Relaxed point defects in Ga2Ti2O7 (P21/c)

Each is one defect in a periodic cell, named by the atoms that it adds and removes. Nearby atoms may have rearranged, and its site needn't be the most stable one. Unless it was free, the lattice is the bulk crystal's, which may come from another functional.

Y in place of one Ti atom (Ga16O56Ti15Y, charge -1), loosely relaxed in r2SCAN:
88
Lattice="-1.7323 0 10.7679 9.5487 0 5.4843 -0.8662 9.8133 5.384" pbc="T T T"
O 0.333 1.961 1.798
Ga 1.18 1.729 3.542
O -0.147 2.733 4.497
O 4.946 2.602 4.681
O 2.808 4.911 4.662
O 2.173 2.128 5.268
O 1.346 7.729 5.625
Ti 8.618 1.079 6.247
Ga 0.755 3.091 6.191
O 0.605 4.92 6.174
Ga 5.97 3.042 6.318
Ti 3.355 1.152 6.365
Ti 5.056 6.092 7.079
O -0.646 2.26 7.233
Ti -0.305 6.057 7.162
O 2.46 0.002 7.355
O 4.461 2.272 7.36
Ga 2.283 7.966 7.359
O 2.415 9.796 7.426
O 1.712 2.791 7.927
O 8.782 4.605 7.886
O 6.826 2.677 8.026
O 4.105 4.974 8.094
O 6.161 7.091 8.248
O 0.913 6.965 8.271
O 0.199 0.048 8.79
Ga 0.326 1.871 8.907
Ti 3.02 3.769 8.9
Ga 5.476 1.814 9.023
Ti 8.009 3.687 9.115
O 3.198 7.639 9.053
O 0.192 9.718 9.065
O -1.117 2.662 9.933
O 2.115 4.888 9.875
Ga 7.119 6.732 9.95
Ti 4.498 8.662 9.898
O 4.099 2.721 10.003
Ga 1.797 6.685 10.03
Ti -0.871 8.646 9.987
O 7.164 4.922 10.081
O 1.236 2.014 10.66
O 6.444 2.234 10.733
O 8.55 0.195 10.77
O 5.737 7.691 10.912
O 0.387 7.623 11.021
O 3.593 9.779 10.968
Ga -0.078 3.018 11.636
O 0.087 4.774 11.576
O 8.061 7.09 11.64
Ga 5.034 3.148 11.686
O 4.865 4.965 11.653
O 2.738 7.035 11.713
Ti 2.418 1.139 11.806
Ti 7.612 1.255 11.832
Y -1.195 6.1 12.466
Ga 6.664 7.98 12.626
O 6.788 9.809 12.63
O 3.694 2.198 12.686
Ti 3.969 6.048 12.706
Ga 1.419 7.999 12.728
O 6.704 0.088 12.807
O 0.881 2.664 13.403
O 6.003 2.878 13.43
O 8.226 4.884 13.557
O 5.276 7.062 13.643
O 3.091 4.805 13.657
O 0.06 7.264 13.837
O 4.479 0.024 14.278
O 2.505 7.521 14.342
O 7.641 7.641 14.289
Ga 4.646 1.847 14.367
O 4.565 9.804 14.383
Ti 1.981 3.687 14.53
Ti 7.222 3.793 14.563
Ti -1.46 8.589 15.09
Ga 6.182 6.836 15.347
Ti 3.581 8.668 15.314
Ga 1.017 6.75 15.418
O 6.507 5.043 15.596
O 5.653 2.185 16.057
O 2.515 9.807 16.189
O 4.678 7.602 16.399
O 4.128 4.86 16.868
O 7.143 7.529 16.854
O 1.957 7.126 17.069
Ga 5.768 8.088 18.048
O 6.838 7.496 19.633
O 6.903 9.675 21.42

Y in place of one Ti atom (Ga16O56Ti15Y, charge +1), loosely relaxed in r2SCAN:
88
Lattice="-1.7323 0 10.7679 9.5487 0 5.4843 -0.8662 9.8133 5.384" pbc="T T T"
O 0.376 1.635 1.832
O 3.175 0.075 1.993
Ga 1.29 1.613 3.582
O -0.067 2.708 4.448
O 2.778 4.94 4.629
O 4.981 2.73 4.701
O 2.237 2.162 5.315
O 1.347 7.766 5.591
Ti 8.592 0.987 6.204
Ga 0.798 3.083 6.195
Ti 3.473 1.154 6.344
O 0.556 4.892 6.28
Ga 5.995 3.086 6.357
O 3.622 7.046 6.408
O 5.563 4.862 6.632
O -0.598 2.175 7.171
O 2.527 0.055 7.343
Ti -0.359 5.996 7.281
Ga 2.207 8.05 7.316
O 4.59 2.218 7.367
Ti 4.671 6.045 7.559
O 6.992 2.654 8.005
O 1.638 2.878 8.054
O 0.924 6.99 8.284
O 6.03 7.175 8.3
O 3.511 5.013 8.617
Ti 8.417 3.62 8.725
O 0.285 0.088 8.897
Ga 0.208 1.899 8.928
O 5.43 0.06 9.03
Ga 5.52 1.889 9.033
O 3.249 7.685 8.988
O 0.355 9.629 9.255
Ti 2.613 3.662 9.386
O 7.632 4.979 9.501
Ti 4.621 8.675 9.837
Ga 7.192 6.721 9.878
O 3.986 2.64 10.048
O -1.176 2.651 10.041
Ga 1.795 6.92 10.01
Ti -0.935 8.645 9.985
O 1.47 5.005 10.33
O 8.414 0.237 10.497
O 1.286 2.285 10.654
O 6.378 2.309 10.749
O 5.765 7.606 10.872
O 3.663 9.781 10.878
O 0.329 7.617 11.09
O 0.416 4.827 11.33
O 4.808 4.952 11.509
O 8.039 6.92 11.622
Ti 7.617 1.266 11.708
Ga 4.991 3.141 11.73
O 2.757 7.129 11.683
Ti 2.39 1.199 11.778
Ga -0.26 3.031 11.767
Y -1.107 6.239 12.379
O 6.715 9.733 12.54
Ti 3.978 6.058 12.616
Ga 6.672 7.905 12.571
O 6.775 0.098 12.718
O 3.633 2.218 12.733
O -1.66 4.192 12.725
Ga 1.466 8.065 12.788
O 0.818 2.732 13.398
O 5.932 2.982 13.472
O 3.026 4.862 13.558
O 5.295 6.998 13.59
O 8.204 4.822 13.747
O 0.074 7.282 13.831
O 7.683 7.588 14.233
O 4.625 0.083 14.298
Ga 4.627 1.903 14.405
O 2.502 7.563 14.386
Ti 1.972 3.739 14.51
Ti 7.089 3.793 14.713
Ti -1.452 8.577 15.035
Ga 6.161 6.867 15.311
Ti 3.593 8.736 15.334
Ga 1.045 6.777 15.448
O 6.355 5.077 15.713
O 5.69 2.275 16.073
O 4.737 7.682 16.345
O 2.488 9.783 16.28
O 7.176 7.574 16.805
Ga 5.686 8.098 17.996
O 6.858 7.478 19.488
O 6.798 9.569 21.308

Y in place of one Ti atom (Ga16O56Ti15Y, charge +3), loosely relaxed in r2SCAN:
88
Lattice="-1.7323 0 10.7679 9.5487 0 5.4843 -0.8662 9.8133 5.384" pbc="T T T"
O 0.182 0.32 0.367
O 0.242 2.899 1.92
O 0.352 0.45 3.138
Ga 1.177 2.09 3.507
O -0.292 2.842 4.694
O 2.05 2.046 5.235
O 4.291 0.059 5.428
O 1.161 7.549 5.535
O 1.081 5.014 5.976
Ga 0.874 3.169 6.272
Ti 3.195 1.07 6.422
Ga 6.046 2.998 6.385
Ti -0.063 6.198 6.839
Ti 8.577 1.214 6.879
Ti 5.245 6.083 6.932
O 4.585 2.123 7.305
Ga 2.382 7.995 7.302
O -0.55 2.34 7.354
O 2.169 9.794 7.469
O -1.144 4.976 7.624
O 4.176 4.883 7.838
O 1.897 2.727 7.918
O 6.997 2.488 8.208
O 0.904 7.057 8.156
O 6.1 7.121 8.212
Ga 5.427 1.529 8.929
Ti 3.2 3.776 8.87
O 0.102 0.089 8.991
Ga 0.485 1.9 8.991
O 8.17 5.193 9.01
O 3.265 7.671 8.98
O 5.576 9.77 9.133
Ti 7.668 3.534 9.605
Ti -0.779 8.852 9.685
O 2.278 4.931 9.843
O -0.782 3.108 9.889
Ga 1.845 6.733 9.889
Ga 7.099 6.674 9.908
O 4.272 2.657 9.987
Ti 4.468 8.679 9.969
O 6.393 4.899 10.421
O 1.361 2.135 10.714
O 0.531 7.888 10.654
O 6.638 2.235 10.788
O 5.528 7.426 10.983
O -1.559 9.791 10.996
O 5.401 4.729 11.454
Ga 0.111 3.266 11.626
O -0.047 5.211 11.566
O 8.03 7.182 11.591
O 2.756 7.069 11.656
Ga 5.082 2.866 11.774
Ti 7.845 1.226 11.875
Ti 2.338 1.125 11.963
Ti 4.248 6.16 12.226
Ga 1.157 7.759 12.527
O 6.508 9.763 12.628
O 6.633 0.226 12.68
Ga 6.643 7.959 12.66
O 1.454 9.637 12.671
O 3.742 2.091 12.833
O -0.056 6.073 12.793
O 3.493 4.779 13.076
O 1.048 2.714 13.297
O 6.158 2.83 13.492
O 5.251 6.946 13.547
Ti 2.487 3.671 14.164
Ti 7.518 3.917 14.283
O 1.66 7.522 14.364
O 7.46 7.796 14.431
O 4.2 9.563 14.464
Ga 4.986 1.768 14.569
O 1.624 4.773 15.202
Ga 5.996 6.854 15.348
Ti 3.058 8.452 15.304
O 3.566 2.785 15.383
O 6.747 5.095 15.405
Ti -1.685 8.87 15.458
Ga 0.778 6.323 15.646
O 4.236 7.203 16.088
O 5.833 2.138 16.324
O 2.37 9.711 16.403
O 1.885 7.031 17.025
O 6.689 7.23 17.081
O 4.771 4.788 17.318
Y 7.298 5.243 17.691
Ga 5.764 8.252 18.282
O 6.607 7.982 19.919

Y in place of one Ti atom (Ga16O56Ti15Y, atomic moments summing to 0.9 μB), loosely relaxed in r2SCAN:
88
Lattice="-1.7323 0 10.7679 9.5487 0 5.4843 -0.8662 9.8133 5.384" pbc="T T T"
O 0.381 1.802 1.793
O 3.248 0.013 1.977
Ga 1.222 1.687 3.574
O -0.13 2.691 4.499
O 2.812 4.913 4.632
O 4.978 2.681 4.686
O 2.203 2.15 5.292
O 1.36 7.741 5.576
Ti 8.614 1.024 6.214
Ga 0.779 3.091 6.189
O 0.574 4.912 6.196
Ti 3.411 1.152 6.343
Ga 5.989 3.045 6.345
O 5.768 4.872 6.362
O -0.61 2.195 7.192
Ti -0.333 6.027 7.207
O 2.476 0.03 7.331
Ti 4.877 6.048 7.311
Ga 2.257 7.992 7.311
O 4.521 2.238 7.353
O 6.893 2.65 8.026
O 1.671 2.854 7.989
O 0.932 6.968 8.249
O 3.832 4.953 8.317
O 6.086 7.157 8.264
O 0.242 0.027 8.815
Ga 0.29 1.846 8.888
O 5.437 0.025 8.975
Ga 5.477 1.854 9.03
Ti 8.144 3.665 8.996
O 3.227 7.654 9.001
O 0.276 9.681 9.148
Ti 2.802 3.754 9.16
O 7.258 4.931 9.864
Ga 7.137 6.736 9.912
Ti 4.557 8.67 9.851
O -1.12 2.631 9.962
O 4.032 2.675 10.042
Ga 1.812 6.802 10.007
Ti -0.891 8.635 9.976
O 1.831 4.942 10.138
O 8.454 0.194 10.599
O 1.309 2.09 10.61
O 6.409 2.26 10.744
O 5.748 7.667 10.892
O 3.618 9.785 10.895
O 0.365 7.599 11.036
O 0.196 4.704 11.547
O 4.853 4.965 11.558
O 8.065 7.026 11.615
Ga -0.087 2.895 11.654
Ga 5.023 3.15 11.707
O 2.775 7.117 11.687
Ti 2.461 1.144 11.775
Ti 7.625 1.247 11.756
Y -1.174 6.166 12.406
Ti 3.988 6.063 12.634
Ga 6.677 7.94 12.595
O 6.785 9.767 12.599
O 3.667 2.224 12.717
Ga 1.44 8.03 12.737
O 6.757 0.088 12.77
O 0.856 2.682 13.401
O 5.968 2.942 13.46
O 8.209 4.834 13.614
O 3.074 4.851 13.592
O 5.298 7.026 13.612
O 0.07 7.243 13.804
O 7.685 7.592 14.248
O 4.549 0.061 14.277
O 2.494 7.554 14.35
Ga 4.645 1.882 14.389
Ti 1.998 3.714 14.496
Ti 7.179 3.784 14.637
Ti -1.467 8.556 15.045
Ga 6.2 6.842 15.321
Ti 3.624 8.682 15.292
Ga 1.039 6.752 15.406
O 6.508 5.061 15.681
O 5.682 2.224 16.069
O 4.742 7.636 16.349
O 2.584 9.776 16.251
O 7.176 7.568 16.824
O 1.936 7.071 17.099
Ga 5.731 8.089 18.007
O 7.396 4.417 18.534
O 6.845 7.443 19.544
O 6.84 9.613 21.335

Y in place of one Ti atom (Ga16O56Ti15Y, charge +2, atomic moments summing to 0.8 μB), loosely relaxed in r2SCAN:
88
Lattice="-1.7323 0 10.7679 9.5487 0 5.4843 -0.8662 9.8133 5.384" pbc="T T T"
O 0.354 1.584 1.865
O 3.152 0.089 1.996
Ga 1.32 1.558 3.584
O -0.012 2.703 4.431
O 2.752 4.919 4.641
O 5.02 2.733 4.686
O 2.302 2.166 5.285
O 1.297 7.742 5.63
Ti 8.538 0.96 6.242
Ga 0.848 3.087 6.162
Ga 6.018 3.086 6.338
O 0.58 4.887 6.29
Ti 3.5 1.136 6.351
O 3.589 7.025 6.424
O 5.577 4.855 6.629
O -0.539 2.17 7.153
O 2.511 0.055 7.335
Ti -0.354 5.992 7.271
Ga 2.189 8.061 7.321
O 4.638 2.196 7.362
Ti 4.672 6.03 7.551
O 7.061 2.612 7.957
O 1.702 2.859 8.036
O -1.314 4.82 8.278
O 0.905 6.986 8.313
O 6.008 7.18 8.314
O 3.535 5.005 8.642
Ti 8.481 3.59 8.682
Ga 0.246 1.903 8.903
O 5.451 0.02 9.046
O 0.301 0.094 8.953
Ga 5.604 1.839 9.006
O 3.226 7.737 8.989
O 0.369 9.583 9.31
Ti 2.698 3.597 9.365
O 7.719 4.995 9.398
Ti 4.644 8.668 9.83
Ga 7.189 6.699 9.87
O 4.046 2.584 10.009
O -1.111 2.686 10.04
Ga 1.754 7.106 10.023
Ti -0.992 8.638 9.991
O 1.443 5.059 10.358
O 8.389 0.261 10.462
O 1.338 2.334 10.655
O 6.433 2.349 10.716
O 5.735 7.553 10.874
O 3.676 9.756 10.888
O 0.244 7.606 11.133
O 0.488 4.836 11.251
O 4.727 4.923 11.489
O 8.012 6.882 11.613
Ti 7.64 1.295 11.703
Ga 5.029 3.128 11.715
O 2.684 7.118 11.699
Ti 2.4 1.196 11.787
Ga -0.276 2.932 11.78
Y -1.233 6.293 12.46
O 6.649 9.69 12.534
Ti 3.922 6.035 12.615
Ga 6.632 7.858 12.571
O 6.767 0.138 12.7
O 3.681 2.187 12.711
O -1.578 4.179 12.675
Ga 1.421 8.075 12.839
O 0.83 2.708 13.37
O 5.973 2.99 13.451
O 2.944 4.831 13.523
O 5.248 6.951 13.6
O 0.025 7.281 13.874
O 7.641 7.585 14.231
O 4.66 0.079 14.307
Ga 4.663 1.901 14.382
O 2.465 7.542 14.393
Ti 1.948 3.706 14.542
Ti 7.103 3.793 14.725
Ti -1.469 8.589 15.067
Ga 6.112 6.86 15.323
Ti 3.567 8.719 15.331
Ga 1.007 6.754 15.48
O 6.377 5.078 15.729
O 5.732 2.283 16.048
O 2.456 9.768 16.268
O 4.678 7.66 16.369
O 7.115 7.611 16.802
Ga 5.626 8.146 18.002
O 6.837 7.518 19.481
O 6.776 9.578 21.334

As in place of one O atom (AsGa16O55Ti16, charge -1), loosely relaxed in r2SCAN:
88
Lattice="-1.7323 0 10.7679 9.5487 0 5.4843 -0.8662 9.8133 5.384" pbc="T T T"
O 0.301 2.116 1.771
Ga 1.158 1.793 3.495
O -0.183 2.754 4.508
O 5.063 2.532 4.598
O 3.157 4.596 5.056
O -0.704 0.077 5.277
O 2.113 2.017 5.252
O 0.838 7.884 6.021
O 0.635 4.958 6.106
Ga 0.832 3.131 6.184
Ga 5.954 3.094 6.273
Ti 3.346 1.096 6.359
Ti 8.497 1.165 6.371
Ti -0.24 6.188 7.044
Ti 4.908 6.094 7.096
O -0.533 2.189 7.196
O 7.576 0.004 7.347
O 4.539 2.202 7.282
Ga 2.18 8.063 7.338
O 1.789 2.8 7.914
O 8.704 4.644 7.912
O 6.871 2.685 7.992
O -1.235 4.947 8.017
O 4.043 4.907 8.121
O 5.943 7.103 8.283
O 0.837 6.992 8.362
O 0.262 9.785 8.679
Ga 0.42 1.854 8.894
O 3.211 7.618 8.938
Ga 5.508 1.774 8.956
Ti 2.997 3.752 9.014
O 0.298 0.072 9.12
Ti 7.918 3.669 9.203
Ti -0.628 8.663 9.716
O -0.969 2.753 9.849
Ti 4.499 8.67 9.808
O 4.194 2.689 10.003
O 2.08 4.88 9.981
Ga 1.88 6.704 9.99
O 7.069 4.949 10.056
Ga 6.918 6.773 10.052
O 6.621 2.295 10.641
O 1.388 2.173 10.661
O 0.55 7.793 10.831
O 3.468 9.776 10.767
O 5.54 7.702 11.016
O -0.217 4.806 11.469
Ga -0.02 3 11.611
Ti 2.595 1.144 11.684
Ti 7.808 1.202 11.672
Ga 5.192 3.165 11.667
O 4.869 4.965 11.708
O 2.766 7.041 11.684
O 7.844 7.035 11.743
Ti -1.687 5.624 12.026
O 6.775 0.124 12.596
O 3.892 2.115 12.627
Ti 3.925 6.063 12.735
Ga 1.34 7.947 12.664
Ga 6.548 8.004 12.732
O 1.774 0.043 12.771
O 1.717 9.759 12.822
O 0.83 2.762 13.386
O 6.109 2.976 13.446
O 2.979 4.766 13.572
As -0.408 6.893 13.803
O 5.235 7.014 13.761
O 4.68 0.009 14.339
Ga 4.82 1.835 14.343
O 2.621 7.329 14.304
O 7.555 7.683 14.398
O 4.637 9.776 14.354
Ti 2.066 3.574 14.536
Ti 7.374 3.87 14.527
Ti 3.612 8.598 15.207
Ti -1.619 8.68 15.288
Ga 1.204 6.376 15.367
Ga 6.17 6.892 15.462
O 6.765 5.119 15.756
O 7.549 0.131 15.99
O 2.49 9.747 15.99
O 5.695 2.315 16.069
O 4.659 7.668 16.454
O 4.154 4.926 16.931
O 1.77 7.087 17.023
O 7.051 7.312 17.131
Ga 5.673 8.117 18.197
O 6.442 7.793 19.889

As in place of one O atom (AsGa16O55Ti16, charge +1), loosely relaxed in r2SCAN:
88
Lattice="-1.7323 0 10.7679 9.5487 0 5.4843 -0.8662 9.8133 5.384" pbc="T T T"
O 0.01 0.08 0.077
O 0.159 2.321 1.867
Ga 1.159 2.142 3.544
As 2.177 0.091 3.833
O 4.869 2.516 4.646
O -0.241 2.836 4.604
O 2.769 5.013 4.642
O 2.254 2.502 5.333
O 1.356 7.73 5.593
Ti 3.455 1.153 6.105
Ga 5.923 3.005 6.275
Ga 0.807 3.179 6.329
O 0.637 5.003 6.354
Ti 8.474 1.176 6.49
O 2.394 0.045 6.989
Ti 4.996 6.046 7.11
O -0.57 2.092 7.158
O 4.52 2.183 7.311
Ti -0.439 6.044 7.268
Ga 2.286 7.798 7.306
O 2.146 9.692 7.552
O 6.943 2.705 7.96
O 1.648 2.828 8.081
O 3.928 4.968 8.07
O 6.164 7.021 8.23
O 0.797 7.053 8.367
Ga 0.29 1.797 8.914
Ga 5.531 1.814 8.962
Ti 2.979 3.755 9.012
Ti 8.094 3.799 9.027
O 3.216 7.577 9.014
O 5.308 0.002 9.147
Ti -0.631 8.339 9.764
O -1.094 2.71 9.879
Ga 7.134 6.738 9.946
Ti 4.562 8.62 9.875
O 4.166 2.701 9.983
O 7.15 4.914 9.991
O 2.08 4.834 10.078
Ga 1.906 6.642 10.073
O -1.446 9.805 10.408
O 1.171 2.038 10.738
O 6.551 2.171 10.657
O 5.77 7.645 10.918
O 3.24 0.006 11.014
O 0.406 7.485 11.023
O 3.928 9.739 11.084
Ti 7.884 1.124 11.502
O -0.292 4.947 11.469
Ga -0.182 3.138 11.554
O 8.106 7.136 11.63
Ga 5.103 3.032 11.661
O 4.919 4.863 11.655
O 2.8 7.061 11.737
Ti 2.291 1.186 11.917
Ti -1.13 6.127 12.465
Ga 6.635 7.945 12.645
O 3.589 2.226 12.667
Ti 4.041 5.994 12.662
Ga 1.433 8.049 12.678
O 6.808 9.761 12.866
O 0.863 2.973 13.274
O 5.927 2.71 13.406
O 8.011 4.755 13.364
O 5.273 7.032 13.642
O 0.039 7.08 13.612
O 3.156 4.894 13.767
O 7.67 7.374 14.275
O -0.648 9.782 14.302
Ga 4.574 1.763 14.352
O 2.339 7.76 14.373
Ti 7.123 3.681 14.477
Ti 1.97 3.791 14.565
Ga 0.951 6.818 15.329
Ti -1.612 8.698 15.296
Ga 6.145 6.682 15.361
O 6.311 4.869 15.486
Ti 3.496 8.696 15.476
O 5.571 2.063 16.067
O 4.737 7.575 16.377
O 4.063 4.82 16.901
O 2.001 7.151 17.017
O 7.183 7.166 16.97
O 6.072 9.802 17.834
Ga 5.798 8.006 18.037
O 7.374 5.003 18.907
O 3.617 9.758 19.52
O 6.742 7.708 19.733

As in place of one O atom (AsGa16O55Ti16, charge +3), loosely relaxed in r2SCAN:
88
Lattice="-1.7323 0 10.7679 9.5487 0 5.4843 -0.8662 9.8133 5.384" pbc="T T T"
O 0.44 0.229 0.858
O 0.012 2.642 1.943
Ga 1.114 2.002 3.563
O 4.981 2.714 4.558
O -0.326 2.755 4.608
O -0.614 0.141 5.055
O 2.073 2.142 5.26
O 4.264 0.046 5.37
O 1.379 7.591 5.519
O 0.627 4.893 6.059
Ga 5.882 3.033 6.235
Ga 0.744 3.09 6.277
Ti 3.27 1.168 6.355
Ti 8.318 1.397 6.723
Ti -0.253 5.991 7.094
O -0.639 2.141 7.235
Ti 5.052 6.031 7.162
Ga 2.42 7.735 7.229
O 2.337 0.035 7.334
O 4.554 2.172 7.305
O 1.991 9.608 7.443
O 6.99 2.62 7.936
As 0.215 9.611 7.938
O 1.686 2.782 7.991
O 3.955 4.923 8.043
O 1.09 6.731 8.176
O 6.189 7.031 8.288
Ga 0.31 1.798 8.921
O 3.329 7.601 8.923
Ga 5.515 1.792 8.98
Ti 2.967 3.758 9.016
Ti 8.148 3.81 9.005
O -0.012 0 9.138
O -1.104 2.686 9.91
Ga 1.93 6.665 9.94
Ti 4.472 8.666 9.926
O 4.124 2.67 9.97
O 7.2 4.928 9.969
Ga 7.073 6.756 10.035
O 2.153 4.856 10.117
Ti -1.14 8.224 10.335
O 6.496 2.214 10.645
O 1.212 2.082 10.688
O 0.544 7.686 10.838
O 5.695 7.684 11.017
Ti 7.803 1.219 11.542
O -0.193 4.945 11.526
O 5.017 4.881 11.499
Ga -0.203 3.128 11.568
Ga 5.058 3.056 11.646
O 2.896 7.201 11.569
O 8.137 7.233 11.7
Ti 2.231 1.201 11.927
O 6.869 0.042 12.444
Ti 4.109 6.049 12.436
Ti -1.038 6.082 12.563
O 3.57 2.236 12.678
Ga 6.649 7.949 12.739
Ga 1.565 8.029 12.651
O 6.789 9.778 12.913
O 0.865 2.694 13.24
O 5.945 2.784 13.405
O 8.193 4.848 13.415
O 3.093 4.961 13.424
O -2.098 5.154 13.609
O 0.19 7.049 13.551
O 5.247 6.968 13.612
Ga 4.618 1.784 14.328
Ti 2.091 3.756 14.288
Ti 7.235 3.722 14.426
O 2.452 7.693 14.372
O 7.521 7.438 14.452
O 4.409 9.795 14.563
O 1.155 4.869 15.274
Ga 5.965 6.58 15.327
Ga 1.039 6.699 15.266
O 6.448 4.855 15.537
Ti 3.484 8.675 15.538
Ti -1.688 8.72 15.594
O 5.555 1.977 16.097
O 4.815 7.573 16.44
O 2.342 9.783 16.486
O 2.09 7.079 16.931
O 4.24 4.85 17
O 7.348 7.34 17.146
Ga 5.783 8.087 18.174
O 3.637 9.768 19.631
O 6.629 7.919 19.937

As in place of one O atom (AsGa16O55Ti16, atomic moments summing to 0.7 μB), loosely relaxed in r2SCAN:
88
Lattice="-1.7323 0 10.7679 9.5487 0 5.4843 -0.8662 9.8133 5.384" pbc="T T T"
O -0.002 2.539 1.844
Ga 1.158 1.908 3.559
O -0.231 2.797 4.539
O 4.912 2.692 4.634
O -0.837 0.137 5.337
O 2.075 2.114 5.322
O 4.327 0.013 5.539
O 1.329 7.619 5.616
O 0.692 4.877 6.097
Ga 0.707 3.059 6.272
Ga 5.873 3.059 6.323
Ti 3.263 1.164 6.414
Ti 8.432 1.192 6.511
Ti -0.196 6.047 7.051
Ti 5.033 6.071 7.131
O -0.665 2.184 7.292
Ga 2.374 7.871 7.307
O 2.315 0.008 7.352
O 4.474 2.238 7.377
O 2.42 9.727 7.524
O 6.881 2.73 8.026
O 1.681 2.764 8.018
O 3.979 4.953 8.053
As 0.055 9.566 8.117
O 1.079 6.737 8.228
O 6.202 7.003 8.27
Ti 8.216 3.786 8.905
Ga 0.324 1.784 8.978
Ga 5.525 1.809 9.021
Ti 2.995 3.75 8.98
O 3.296 7.585 9.012
O 5.324 9.798 8.955
O -1.053 2.779 9.889
O 7.326 4.902 9.947
O 4.111 2.694 10.007
Ga 1.9 6.649 10.005
Ga 7.106 6.718 9.998
Ti 4.458 8.658 9.981
O 2.194 4.838 10.102
Ti -0.93 8.467 10.082
O 1.155 2.024 10.771
O 6.419 2.103 10.752
O 3.416 0.063 10.987
O 0.507 7.614 10.955
O 5.693 7.608 10.99
O -0.129 4.952 11.464
Ga -0.201 3.131 11.616
O 5.093 4.866 11.577
O 2.886 7.145 11.645
O 8.132 7.225 11.634
Ga 5.037 3.045 11.704
Ti 7.62 1.181 11.823
Ti 2.362 1.171 11.909
Ti -1.017 6.133 12.424
Ti 4.159 6.049 12.495
Ga 1.514 7.991 12.681
Ga 6.674 7.964 12.701
O 3.611 2.28 12.77
O 6.649 9.791 12.829
O 0.813 2.829 13.327
O 8.208 4.916 13.347
O -2.125 5.092 13.33
O 6.03 2.7 13.417
O 3.153 4.959 13.491
O 0.149 6.994 13.591
O 5.274 7.003 13.641
Ga 4.633 1.812 14.424
Ti 2.092 3.789 14.362
Ti 7.288 3.757 14.375
O 7.573 7.499 14.386
O 2.39 7.694 14.4
O 4.439 9.799 14.444
O -0.742 9.771 14.465
O 1.215 4.931 15.366
O 6.429 4.875 15.433
Ga 6.134 6.669 15.373
Ga 0.974 6.751 15.354
Ti -1.746 8.705 15.447
Ti 3.543 8.676 15.453
O 7.451 0.158 16.03
O 5.499 2.11 16.15
O 4.807 7.584 16.408
O 4.184 4.882 16.948
O 2.049 7.158 16.998
O 7.289 7.264 16.974
Ga 5.846 7.962 18.1
O 5.87 9.778 18.106
O 6.789 7.651 19.785

As in place of one O atom (AsGa16O55Ti16, charge +2, atomic moments summing to 0.6 μB), loosely relaxed in r2SCAN:
88
Lattice="-1.7323 0 10.7679 9.5487 0 5.4843 -0.8662 9.8133 5.384" pbc="T T T"
O 0.057 0.14 0.2
O 0.098 2.474 1.881
Ga 1.174 2.138 3.596
O 4.974 2.711 4.602
O -0.273 2.841 4.599
O -0.68 0.111 5.054
O 4.29 0.041 5.336
O 2.123 2.256 5.323
O 1.371 7.64 5.566
O 0.665 4.948 6.121
Ti 3.3 1.175 6.326
Ga 5.93 3.024 6.286
Ga 0.746 3.137 6.309
Ti 8.459 1.223 6.566
Ti -0.286 6.034 7.112
O -0.631 2.142 7.214
Ti 5.028 6.022 7.17
O 2.357 0.022 7.266
O 4.554 2.148 7.321
Ga 2.372 7.751 7.253
O 1.987 9.619 7.561
O 6.93 2.698 7.99
O 1.675 2.791 8.032
O 3.946 4.911 8.068
O 1.025 6.785 8.24
O 6.151 7.057 8.281
As 0.404 9.673 8.509
Ga 0.313 1.768 8.913
O 3.296 7.576 8.948
Ga 5.528 1.794 8.992
Ti 2.97 3.744 9.038
Ti 8.103 3.814 9.011
O -1.049 2.746 9.856
Ti 4.484 8.666 9.881
O 4.127 2.661 9.996
O 7.204 4.949 9.994
Ga 1.919 6.647 9.991
Ga 7.087 6.773 10.003
O 2.14 4.837 10.136
Ti -1.054 8.226 10.242
O 1.185 2.002 10.731
O 6.504 2.209 10.677
O 0.493 7.543 10.978
O 5.699 7.701 10.983
O 5.008 4.884 11.517
Ti 7.784 1.193 11.575
Ga -0.193 3.108 11.551
O -0.172 4.924 11.552
O 2.879 7.183 11.622
Ga 5.052 3.059 11.666
O 8.119 7.212 11.653
Ti 2.217 1.204 12.012
O 6.859 0.017 12.49
Ti -1.066 6.086 12.514
Ti 4.148 6.083 12.465
O 3.554 2.284 12.714
Ga 1.515 8.01 12.692
Ga 6.684 7.994 12.696
O 6.739 9.806 12.919
O 0.914 2.753 13.261
O 8.147 4.839 13.344
O 5.954 2.763 13.401
O 3.194 5.016 13.533
O 0.118 7.021 13.602
O 5.292 7.028 13.613
Ti 2.147 3.792 14.319
O -0.733 9.763 14.332
Ga 4.632 1.802 14.375
Ti 7.232 3.732 14.405
O 7.613 7.414 14.372
O 2.381 7.724 14.413
O 4.36 9.811 14.629
O 1.164 4.884 15.285
Ga 6.031 6.626 15.326
Ga 0.987 6.705 15.315
Ti -1.647 8.703 15.385
O 6.437 4.874 15.498
Ti 3.439 8.679 15.582
O 5.559 2.022 16.107
O 4.791 7.564 16.421
O 2.323 9.777 16.579
O 4.209 4.851 17
O 2.062 7.08 16.967
O 7.312 7.297 17.014
Ga 5.783 8.039 18.109
O 7.361 5.071 18.911
O 3.616 9.793 19.586
O 6.71 7.755 19.788
